Relaxed structures from a DFT study of the ligand transfer F* + HCl → Cl* + HF, which hands Cl to a top Zr atom (originally bonded to 5 F and 3 O) on fluorinated monoclinic ZrO2(-111), with 18.0 F per nm²

They can include metastable forms and reference structures, such as a clean host or a free molecule. Learned potentials proposed many of the starting structures, and made any amorphous part.

A slab (F48O48Zr36), relaxed in r2SCAN+rVV10 with the first 48 atoms held:
132
Lattice="11.9703 0 0 -4.9808 11.1149 0 0 0 25" pbc="T T F"
F 9.416 1.998 6.005
F 3.769 5.708 6.004
F -1.879 9.416 6
F 6.556 1.361 6.582
F 0.907 5.067 6.582
F 7.224 8.771 6.582
F 2.499 2.951 6.812
F 8.819 6.657 6.812
F 3.168 10.36 6.813
F -0.054 2.424 6.918
F 6.268 6.127 6.92
F 0.618 9.832 6.919
F 1.662 0.015 7.116
F 7.983 3.722 7.116
F 2.332 7.427 7.116
F 10.669 0.321 7.457
F 5.018 4.027 7.457
F -0.633 7.733 7.457
Zr 9.733 2.516 7.792
Zr 4.082 6.221 7.793
Zr -1.568 9.925 7.79
O 4.276 0.652 7.855
O -1.375 4.358 7.854
O 4.945 8.062 7.856
Zr 6.382 0.217 8.083
Zr 0.73 3.923 8.081
Zr 7.05 7.628 8.082
Zr 3.832 2.529 8.253
Zr -1.818 6.235 8.253
Zr 4.502 9.94 8.254
F 8.421 0.907 8.529
F 2.77 4.612 8.528
F -2.88 8.319 8.529
Zr 0.496 0.382 8.725
Zr 6.815 4.087 8.724
Zr 1.165 7.793 8.724
F 1.828 2.098 8.913
F 8.149 5.802 8.914
F 2.499 9.507 8.915
O 5.924 2.207 8.965
O 0.273 5.912 8.964
O 6.593 9.617 8.966
O -0.662 2.122 9.224
O 5.658 5.827 9.225
O 0.008 9.533 9.225
O 8.57 3.279 9.473
O 2.92 6.984 9.473
O -2.73 10.69 9.473
O 3.851 2.964 10.199
O -1.799 6.67 10.199
O 4.521 10.374 10.2
O 6.656 0.241 10.513
O 1.005 3.946 10.513
O 7.326 7.65 10.514
O 0.224 0.289 10.84
O 6.544 3.994 10.839
O 0.893 7.699 10.84
Zr 5.558 2.02 11.125
Zr -0.093 5.725 11.125
Zr 6.227 9.429 11.126
O 4.253 0.461 11.312
Zr -0.284 2.362 11.337
O -1.398 4.166 11.311
Zr 6.036 6.066 11.338
O 4.922 7.871 11.312
Zr 0.385 9.772 11.338
Zr 8.607 3.54 11.544
Zr 2.956 7.245 11.544
Zr -2.694 10.95 11.544
O 9.721 1.736 11.565
O 4.07 5.441 11.565
O -1.58 9.146 11.565
Zr 2.769 3.883 11.75
Zr 8.419 0.178 11.751
Zr -2.882 7.588 11.751
O 1.779 1.908 12.035
O 8.099 5.612 12.035
O 2.449 9.318 12.036
O 7.32 1.958 12.367
O 1.669 5.663 12.367
O -3.981 9.368 12.368
O 4.477 2.934 12.683
O -1.174 6.639 12.683
O 5.147 10.345 12.684
O -0.255 2.614 13.407
O 6.065 6.32 13.407
O 0.415 10.024 13.407
O 2.669 0.085 13.656
O 8.989 3.788 13.657
O 3.338 7.493 13.657
O 2.4 3.692 13.904
O -3.251 7.397 13.905
O 3.07 11.103 13.906
F 0.181 0.097 13.972
F 6.501 3.802 13.971
F 0.85 7.507 13.972
Zr 1.512 1.816 14.147
Zr 7.831 5.521 14.148
Zr 2.181 9.226 14.147
F 5.554 1.275 14.355
F -0.096 4.98 14.354
F 6.223 8.683 14.354
Zr 4.495 3.364 14.626
Zr -1.156 7.07 14.627
Zr 5.164 10.774 14.627
Zr 7.594 1.971 14.804
Zr 1.944 5.676 14.802
Zr -3.707 9.381 14.804
O 9.701 1.539 15.021
O 4.051 5.243 15.017
O -1.601 8.949 15.018
Zr -1.412 3.383 15.1
Zr 4.906 7.087 15.102
Zr -0.744 10.792 15.1
F 3.302 1.875 15.43
F -2.348 5.579 15.429
F 3.972 9.284 15.43
F 0.346 2.179 15.759
F 6.665 5.884 15.759
F 1.015 9.589 15.759
F 8.394 3.463 15.971
F 2.743 7.166 15.971
F -2.908 10.871 15.97
F 5.839 2.936 16.064
F 0.186 6.642 16.065
F 6.507 10.343 16.065
F 7.426 0.817 16.297
F 1.778 4.524 16.296
F 8.097 8.226 16.297
F 4.56 0.191 16.887
F -1.087 3.902 16.884
F 5.228 7.598 16.889

A slab (ClF48HO48Zr36), relaxed in r2SCAN+rVV10 with the first 48 atoms held:
134
Lattice="11.9703 0 0 -4.9808 11.1149 0 0 0 25" pbc="T T F"
F 9.416 1.998 6.005
F 3.769 5.708 6.004
F -1.879 9.416 6
F 6.556 1.361 6.582
F 0.907 5.067 6.582
F 7.224 8.771 6.582
F 2.499 2.951 6.812
F 8.819 6.657 6.812
F 3.168 10.36 6.813
F -0.054 2.424 6.918
F 6.268 6.127 6.92
F 0.618 9.832 6.919
F 1.662 0.015 7.116
F 7.983 3.722 7.116
F 2.332 7.427 7.116
F 10.669 0.321 7.457
F 5.018 4.027 7.457
F -0.633 7.733 7.457
Zr 9.733 2.516 7.792
Zr 4.082 6.221 7.793
Zr -1.568 9.925 7.79
O 4.276 0.652 7.855
O -1.375 4.358 7.854
O 4.945 8.062 7.856
Zr 6.382 0.217 8.083
Zr 0.73 3.923 8.081
Zr 7.05 7.628 8.082
Zr 3.832 2.529 8.253
Zr -1.818 6.235 8.253
Zr 4.502 9.94 8.254
F 8.421 0.907 8.529
F 2.77 4.612 8.528
F -2.88 8.319 8.529
Zr 0.496 0.382 8.725
Zr 6.815 4.087 8.724
Zr 1.165 7.793 8.724
F 1.828 2.098 8.913
F 8.149 5.802 8.914
F 2.499 9.507 8.915
O 5.924 2.207 8.965
O 0.273 5.912 8.964
O 6.593 9.617 8.966
O -0.662 2.122 9.224
O 5.658 5.827 9.225
O 0.008 9.533 9.225
O 8.57 3.279 9.473
O 2.92 6.984 9.473
O -2.73 10.69 9.473
O 3.851 2.967 10.195
O -1.798 6.669 10.209
O 4.522 10.373 10.197
O 6.654 0.238 10.506
O 1.002 3.952 10.516
O 7.332 7.652 10.525
O 0.225 0.286 10.84
O 6.545 3.996 10.839
O 0.892 7.699 10.841
Zr 5.558 2.018 11.122
Zr -0.098 5.729 11.14
Zr 6.227 9.43 11.128
O 4.249 0.461 11.3
Zr -0.284 2.363 11.334
O -1.399 4.168 11.324
Zr 6.039 6.07 11.338
O 4.92 7.873 11.307
Zr 0.385 9.773 11.335
Zr 8.604 3.534 11.542
Zr 2.958 7.247 11.544
Zr -2.692 10.952 11.54
O 9.721 1.735 11.555
O 4.074 5.443 11.566
O -1.579 9.146 11.567
Zr 8.42 0.178 11.744
Zr 2.773 3.883 11.745
Zr -2.872 7.585 11.771
O 1.775 1.909 12.03
O 8.109 5.607 12.039
O 2.449 9.32 12.031
O 7.314 1.954 12.356
O 1.676 5.666 12.369
O -3.976 9.366 12.382
O 4.477 2.927 12.676
O -1.175 6.642 12.72
O 5.146 10.349 12.676
O -0.261 2.609 13.405
O 6.079 6.344 13.4
O 0.42 10.051 13.401
O 2.67 0.092 13.65
O 8.962 3.739 13.656
O 3.327 7.494 13.662
O 2.406 3.686 13.89
O -3.249 7.393 13.933
O 3.071 11.114 13.898
F 0.18 0.101 13.967
F 6.492 3.809 13.959
F 0.844 7.532 13.954
Zr 1.512 1.82 14.144
Zr 7.829 5.516 14.136
Zr 2.18 9.239 14.138
F -0.066 4.962 14.342
F 5.557 1.284 14.361
F 6.209 8.709 14.354
Zr 4.495 3.358 14.622
Zr 5.156 10.78 14.627
Zr -1.135 7.072 14.679
Zr 7.605 1.988 14.792
Zr 1.975 5.68 14.777
Zr -3.703 9.395 14.764
O 9.707 1.545 15.028
O 4.086 5.246 14.971
O -1.599 8.957 14.99
Zr -1.405 3.383 15.089
Zr 4.917 7.098 15.11
Zr -0.742 10.802 15.096
F -2.317 5.503 15.34
F 3.3 1.871 15.431
F 3.958 9.29 15.43
F 0.347 2.194 15.759
F 6.679 5.891 15.756
F 1.006 9.576 15.753
F 8.408 3.46 15.987
F 0.336 6.589 16.02
F 2.815 7.131 15.99
F -2.907 10.872 15.958
F 5.846 2.951 16.061
F 6.473 10.399 16.075
F 7.435 0.827 16.286
F 1.865 4.497 16.271
F 8.011 8.3 16.283
F 4.56 0.184 16.888
F -1.044 3.966 16.87
F 5.26 7.621 16.89
Cl -1.885 7.115 17.812
H -1.106 6.105 17.991

A slab (ClF48HO48Zr36), relaxed in r2SCAN+rVV10 with the first 48 atoms held:
134
Lattice="11.9703 0 0 -4.9808 11.1149 0 0 0 25" pbc="T T F"
F 9.416 1.998 6.005
F 3.769 5.708 6.004
F -1.879 9.416 6
F 6.556 1.361 6.582
F 0.907 5.067 6.582
F 7.224 8.771 6.582
F 2.499 2.951 6.812
F 8.819 6.657 6.812
F 3.168 10.36 6.813
F -0.054 2.424 6.918
F 6.268 6.127 6.92
F 0.618 9.832 6.919
F 1.662 0.015 7.116
F 7.983 3.722 7.116
F 2.332 7.427 7.116
F 10.669 0.321 7.457
F 5.018 4.027 7.457
F -0.633 7.733 7.457
Zr 9.733 2.516 7.792
Zr 4.082 6.221 7.793
Zr -1.568 9.925 7.79
O 4.276 0.652 7.855
O -1.375 4.358 7.854
O 4.945 8.062 7.856
Zr 6.382 0.217 8.083
Zr 0.73 3.923 8.081
Zr 7.05 7.628 8.082
Zr 3.832 2.529 8.253
Zr -1.818 6.235 8.253
Zr 4.502 9.94 8.254
F 8.421 0.907 8.529
F 2.77 4.612 8.528
F -2.88 8.319 8.529
Zr 0.496 0.382 8.725
Zr 6.815 4.087 8.724
Zr 1.165 7.793 8.724
F 1.828 2.098 8.913
F 8.149 5.802 8.914
F 2.499 9.507 8.915
O 5.924 2.207 8.965
O 0.273 5.912 8.964
O 6.593 9.617 8.966
O -0.662 2.122 9.224
O 5.658 5.827 9.225
O 0.008 9.533 9.225
O 8.57 3.279 9.473
O 2.92 6.984 9.473
O -2.73 10.69 9.473
O 3.851 2.967 10.198
O -1.799 6.668 10.204
O 4.521 10.373 10.2
O 6.657 0.241 10.511
O 1.003 3.95 10.513
O 7.328 7.651 10.519
O 0.223 0.286 10.839
O 6.543 3.993 10.839
O 0.893 7.698 10.84
Zr 5.556 2.02 11.125
Zr -0.094 5.726 11.13
Zr 6.228 9.429 11.128
O 4.252 0.461 11.299
Zr -0.286 2.362 11.336
O -1.398 4.166 11.318
Zr 6.037 6.065 11.34
O 4.923 7.871 11.313
Zr 0.385 9.772 11.333
Zr 8.605 3.54 11.544
Zr 2.957 7.245 11.545
Zr -2.694 10.952 11.54
O 9.718 1.735 11.56
O 4.07 5.441 11.565
O -1.58 9.146 11.563
Zr 8.418 0.179 11.748
Zr 2.768 3.882 11.749
Zr -2.88 7.586 11.76
O 1.772 1.912 12.028
O 8.1 5.607 12.039
O 2.448 9.318 12.035
O 7.318 1.958 12.368
O 1.67 5.663 12.371
O -3.977 9.368 12.376
O 4.475 2.931 12.682
O -1.174 6.64 12.698
O 5.148 10.349 12.681
O -0.263 2.597 13.407
O 6.064 6.313 13.408
O 0.419 10.041 13.4
O 2.687 0.116 13.641
O 8.985 3.778 13.66
O 3.339 7.498 13.655
O 2.398 3.685 13.901
O -3.259 7.383 13.909
O 3.071 11.105 13.903
F 0.187 0.087 13.976
F 6.497 3.795 13.974
F 0.847 7.519 13.964
Zr 1.509 1.817 14.146
Zr 2.183 9.227 14.145
Zr 7.829 5.513 14.154
F -0.098 4.96 14.336
F 6.209 8.681 14.342
F 5.552 1.276 14.359
Zr 4.489 3.363 14.627
Zr -1.152 7.072 14.641
Zr 5.164 10.776 14.625
Zr 7.595 1.973 14.801
Zr 1.938 5.67 14.804
Zr -3.722 9.362 14.802
O -1.611 8.961 14.947
O 9.696 1.536 15.034
O 4.047 5.242 15.011
Zr -1.412 3.379 15.1
Zr 4.902 7.083 15.1
Zr -0.752 10.796 15.066
F 3.306 1.867 15.441
F -2.343 5.574 15.431
F 3.965 9.29 15.43
F 1.003 9.585 15.75
F 0.343 2.173 15.76
F 6.655 5.871 15.761
F -2.916 10.86 15.95
F 8.385 3.465 15.972
F 0.236 6.592 16.034
F 2.752 7.16 15.969
F 5.827 2.935 16.07
F 6.499 10.33 16.063
F 7.408 0.815 16.293
F 1.796 4.493 16.286
F 8.071 8.201 16.282
F 4.512 0.116 16.906
F -1.083 3.902 16.883
F 5.234 7.61 16.881
H -0.813 9.602 18.089
Cl -1.232 8.397 18.266

A slab (ClF48HO48Zr36), relaxed in r2SCAN+rVV10 with the first 48 atoms held:
134
Lattice="11.9703 0 0 -4.9808 11.1149 0 0 0 25" pbc="T T F"
F 9.416 1.998 6.005
F 3.769 5.708 6.004
F -1.879 9.416 6
F 6.556 1.361 6.582
F 0.907 5.067 6.582
F 7.224 8.771 6.582
F 2.499 2.951 6.812
F 8.819 6.657 6.812
F 3.168 10.36 6.813
F -0.054 2.424 6.918
F 6.268 6.127 6.92
F 0.618 9.832 6.919
F 1.662 0.015 7.116
F 7.983 3.722 7.116
F 2.332 7.427 7.116
F 10.669 0.321 7.457
F 5.018 4.027 7.457
F -0.633 7.733 7.457
Zr 9.733 2.516 7.792
Zr 4.082 6.221 7.793
Zr -1.568 9.925 7.79
O 4.276 0.652 7.855
O -1.375 4.358 7.854
O 4.945 8.062 7.856
Zr 6.382 0.217 8.083
Zr 0.73 3.923 8.081
Zr 7.05 7.628 8.082
Zr 3.832 2.529 8.253
Zr -1.818 6.235 8.253
Zr 4.502 9.94 8.254
F 8.421 0.907 8.529
F 2.77 4.612 8.528
F -2.88 8.319 8.529
Zr 0.496 0.382 8.725
Zr 6.815 4.087 8.724
Zr 1.165 7.793 8.724
F 1.828 2.098 8.913
F 8.149 5.802 8.914
F 2.499 9.507 8.915
O 5.924 2.207 8.965
O 0.273 5.912 8.964
O 6.593 9.617 8.966
O -0.662 2.122 9.224
O 5.658 5.827 9.225
O 0.008 9.533 9.225
O 8.57 3.279 9.473
O 2.92 6.984 9.473
O -2.73 10.69 9.473
O 3.851 2.962 10.199
O -1.799 6.673 10.198
O 4.521 10.373 10.204
O 6.659 0.241 10.519
O 1.006 3.946 10.51
O 7.323 7.655 10.513
O 0.223 0.288 10.84
O 6.544 3.991 10.839
O 0.893 7.699 10.839
Zr 5.558 2.019 11.127
Zr -0.094 5.725 11.124
Zr 6.226 9.43 11.131
O 4.254 0.461 11.313
Zr -0.285 2.362 11.332
O -1.399 4.166 11.298
Zr 6.035 6.067 11.336
O 4.922 7.871 11.319
Zr 0.387 9.771 11.34
Zr 8.607 3.542 11.54
Zr 2.955 7.245 11.544
Zr -2.693 10.95 11.545
O 9.721 1.736 11.564
O 4.068 5.44 11.56
O -1.579 9.146 11.566
Zr 2.768 3.883 11.748
Zr -2.882 7.587 11.749
Zr 8.421 0.175 11.76
O 1.778 1.909 12.034
O 8.093 5.617 12.027
O 2.449 9.313 12.04
O 7.323 1.957 12.377
O 1.667 5.662 12.367
O -3.98 9.368 12.371
O 4.478 2.94 12.681
O -1.176 6.636 12.682
O 5.146 10.344 12.699
O -0.251 2.632 13.399
O 6.057 6.302 13.407
O 0.416 10.02 13.409
O 9.006 3.819 13.64
O 2.669 0.09 13.656
O 3.334 7.483 13.659
O 2.401 3.695 13.903
O -3.253 7.391 13.901
O 3.062 11.088 13.91
F 0.178 0.109 13.964
F 6.507 3.792 13.976
F 0.845 7.5 13.972
Zr 1.514 1.818 14.144
Zr 7.829 5.522 14.145
Zr 2.179 9.218 14.155
F 5.539 1.274 14.345
F 6.222 8.664 14.339
F -0.098 4.983 14.358
Zr 4.493 3.366 14.626
Zr -1.162 7.068 14.627
Zr 5.169 10.776 14.642
Zr 7.581 1.954 14.798
Zr 1.944 5.679 14.799
Zr -3.712 9.375 14.805
O 9.691 1.552 14.945
O 4.044 5.242 15.031
O -1.603 8.947 15.009
Zr -1.421 3.387 15.066
Zr 4.906 7.083 15.101
Zr -0.747 10.79 15.102
F 3.294 1.881 15.431
F -2.345 5.572 15.439
F 3.98 9.277 15.433
F 0.332 2.175 15.749
F 6.665 5.879 15.76
F 1.005 9.577 15.762
F 8.387 3.45 15.95
F 2.729 7.174 15.969
F 6.558 10.296 16.036
F -2.896 10.864 15.971
F 5.826 2.931 16.067
F 0.173 6.643 16.07
F 7.399 0.797 16.281
F 1.756 4.523 16.293
F 8.117 8.198 16.288
F 4.566 0.201 16.883
F -1.135 3.829 16.904
F 5.223 7.584 16.892
H 10.506 2.198 18.068
Cl 10.078 0.994 18.236

A slab (ClF47O48Zr36), relaxed in r2SCAN+rVV10 with the first 48 atoms held:
132
Lattice="11.9703 0 0 -4.9808 11.1149 0 0 0 25" pbc="T T F"
F 9.416 1.998 6.005
F 3.769 5.708 6.004
F -1.879 9.416 6
F 6.556 1.361 6.582
F 0.907 5.067 6.582
F 7.224 8.771 6.582
F 2.499 2.951 6.812
F 8.819 6.657 6.812
F 3.168 10.36 6.813
F -0.054 2.424 6.918
F 6.268 6.127 6.92
F 0.618 9.832 6.919
F 1.662 0.015 7.116
F 7.983 3.722 7.116
F 2.332 7.427 7.116
F 10.669 0.321 7.457
F 5.018 4.027 7.457
F -0.633 7.733 7.457
Zr 9.733 2.516 7.792
Zr 4.082 6.221 7.793
Zr -1.568 9.925 7.79
O 4.276 0.652 7.855
O -1.375 4.358 7.854
O 4.945 8.062 7.856
Zr 6.382 0.217 8.083
Zr 0.73 3.923 8.081
Zr 7.05 7.628 8.082
Zr 3.832 2.529 8.253
Zr -1.818 6.235 8.253
Zr 4.502 9.94 8.254
F 8.421 0.907 8.529
F 2.77 4.612 8.528
F -2.88 8.319 8.529
Zr 0.496 0.382 8.725
Zr 6.815 4.087 8.724
Zr 1.165 7.793 8.724
F 1.828 2.098 8.913
F 8.149 5.802 8.914
F 2.499 9.507 8.915
O 5.924 2.207 8.965
O 0.273 5.912 8.964
O 6.593 9.617 8.966
O -0.662 2.122 9.224
O 5.658 5.827 9.225
O 0.008 9.533 9.225
O 8.57 3.279 9.473
O 2.92 6.984 9.473
O -2.73 10.69 9.473
O 3.856 2.96 10.202
O -1.799 6.675 10.196
O 4.52 10.375 10.207
O 6.666 0.244 10.528
O 1.008 3.943 10.509
O 7.318 7.661 10.514
O 0.222 0.29 10.842
O 6.545 3.991 10.841
O 0.892 7.696 10.839
Zr 5.564 2.017 11.128
Zr -0.095 5.724 11.125
Zr 6.216 9.436 11.144
O 4.256 0.461 11.307
Zr -0.279 2.363 11.336
O -1.401 4.17 11.301
Zr 6.034 6.07 11.334
O 4.915 7.87 11.317
Zr 0.388 9.772 11.335
Zr 8.611 3.547 11.538
Zr 2.954 7.235 11.544
Zr -2.694 10.953 11.54
O 9.726 1.741 11.564
O 4.072 5.431 11.564
O -1.58 9.149 11.561
Zr -2.884 7.596 11.743
Zr 8.433 0.176 11.768
Zr 2.771 3.872 11.752
O 1.792 1.901 12.032
O 8.094 5.625 12.022
O 2.448 9.305 12.042
O 7.334 1.964 12.39
O 1.667 5.649 12.361
O -3.985 9.378 12.371
O 4.492 2.919 12.693
O -1.183 6.64 12.678
O 5.131 10.334 12.719
O -0.203 2.676 13.386
O 6.063 6.337 13.404
O 0.404 10.022 13.4
O 8.972 3.818 13.647
O 2.662 0.08 13.653
O 3.307 7.44 13.661
O 2.426 3.687 13.904
O -3.252 7.414 13.899
F 0.842 7.499 13.949
O 3.034 11.094 13.91
F 0.155 0.112 13.999
F 6.51 3.817 13.968
Zr 7.832 5.55 14.134
Zr 2.17 9.208 14.141
Zr 1.514 1.818 14.151
F -0.09 5.008 14.342
F 5.605 1.253 14.383
F 6.231 8.696 14.386
Zr 4.523 3.354 14.633
Zr -1.154 7.09 14.623
Zr 5.12 10.793 14.687
O 9.74 1.606 14.783
Zr 7.648 1.999 14.752
Zr 1.965 5.677 14.777
Zr -3.717 9.404 14.791
O 4.075 5.227 15.029
O -1.621 8.963 15.022
Zr -1.388 3.428 15.08
Zr 4.908 7.085 15.11
Zr -0.746 10.79 15.088
F 3.326 1.866 15.423
F -2.34 5.592 15.419
F 3.973 9.197 15.375
F 0.322 2.177 15.747
F 0.967 9.524 15.741
F 6.678 5.89 15.758
F 8.455 3.451 15.96
F 2.746 7.133 15.987
F -2.933 10.903 15.96
F 5.916 2.9 16.05
F 0.176 6.66 16.06
F 6.451 10.387 16.113
F 1.766 4.52 16.27
F 8.083 8.263 16.294
Cl 7.85 0.588 16.736
F 4.572 0.183 16.876
F -1.076 3.898 16.88
F 5.229 7.581 16.901
